Relaxed point defects in HfTi5C4 (C2/m)

Each is one defect in a periodic cell, named by the atoms that it adds and removes. Nearby atoms may have rearranged, and its site needn't be the most stable one. Unless it was free, the lattice is the bulk crystal's, which may come from another functional.

One interstitial Co atom (C32CoHf8Ti40), relaxed in r2SCAN with the lattice free:
81
Lattice="-13.464 -0.0501 0.0131 -15.0798 -6.3229 6.0634 -30.113 -0.0986 12.1409" pbc="T T T"
C -13.92 -1.66 1.579
Ti -11.826 -1.504 1.991
Ti -14.617 -0.254 2.952
Ti -20.987 -1.607 3.052
Ti -23.519 -3.177 4.121
Ti -16.855 -1.665 4.164
C -21.422 -3.187 4.465
C -14.754 -1.667 4.462
Ti -26.063 -4.766 5.123
Ti -26.083 -1.569 5.146
Ti -19.345 -3.199 5.205
C -23.982 -4.759 5.454
C -17.26 -3.213 5.516
C -23.983 -1.602 5.48
C -17.25 -0.069 5.487
Hf -21.808 -4.762 6.065
Hf -28.528 -3.248 6.084
Hf -21.798 -1.618 6.066
Hf -15.062 -0.054 6.072
C -26.328 -3.149 6.549
C -26.347 -6.356 6.583
C -19.628 -4.769 6.653
C -19.619 -1.634 6.66
Ti -24.262 -6.34 6.913
Ti -17.545 -4.766 6.938
Ti -24.266 -3.169 6.903
Ti -17.535 -1.632 6.957
C -22.187 -6.327 7.672
C -28.873 -4.836 7.722
C -22.189 -3.196 7.671
C -28.889 -1.681 7.691
Ti -26.606 -4.748 7.875
Ti -20.069 -6.334 7.998
Ti -20.092 -3.204 8.007
Ti -26.779 -1.669 7.999
Ti -20.06 -0.067 8.01
Ti -22.643 -4.77 9.089
Ti -29.3 -3.253 9.114
Ti -22.599 -1.634 9.1
Ti -29.33 -0.119 9.104
Co -27.895 -5.568 9.424
Ti -38.668 -6.339 10.229
Ti -31.851 -4.822 10.187
Ti -38.604 -3.254 10.237
Ti -31.832 -1.677 10.178
C -36.508 -6.373 10.529
C -29.691 -4.845 10.509
C -36.496 -3.248 10.534
C -29.729 -1.675 10.534
Ti -34.406 -3.261 11.247
Ti -34.415 -6.383 11.263
Ti -41.12 -1.696 11.301
Ti -41.094 -4.785 11.464
C -32.306 -3.26 11.506
C -32.304 -0.116 11.533
C -39.032 -4.794 11.647
C -39.032 -1.681 11.569
Hf -36.86 -4.812 12.15
Hf -30.123 -3.242 12.131
Hf -36.849 -1.677 12.146
C -34.68 -4.819 12.719
C -34.677 -1.685 12.705
C -41.42 -6.397 12.801
C -41.416 -3.198 12.853
Ti -32.609 -1.714 12.947
Ti -32.597 -4.829 12.983
Ti -39.311 -6.391 13.064
Ti -39.305 -3.213 13.078
C -43.992 -4.866 13.746
C -37.239 -6.382 13.751
C -37.216 -3.239 13.763
Ti -35.119 -3.252 14.067
Ti -41.912 -4.819 14.153
Ti -51.106 -4.859 15.192
Ti -44.458 -3.342 15.154
Ti -53.638 -6.436 16.264
Ti -46.933 -4.868 16.273
C -51.544 -6.434 16.605
C -44.82 -4.863 16.593
Ti -49.469 -6.435 17.323
Hf -45.2 -6.417 18.196
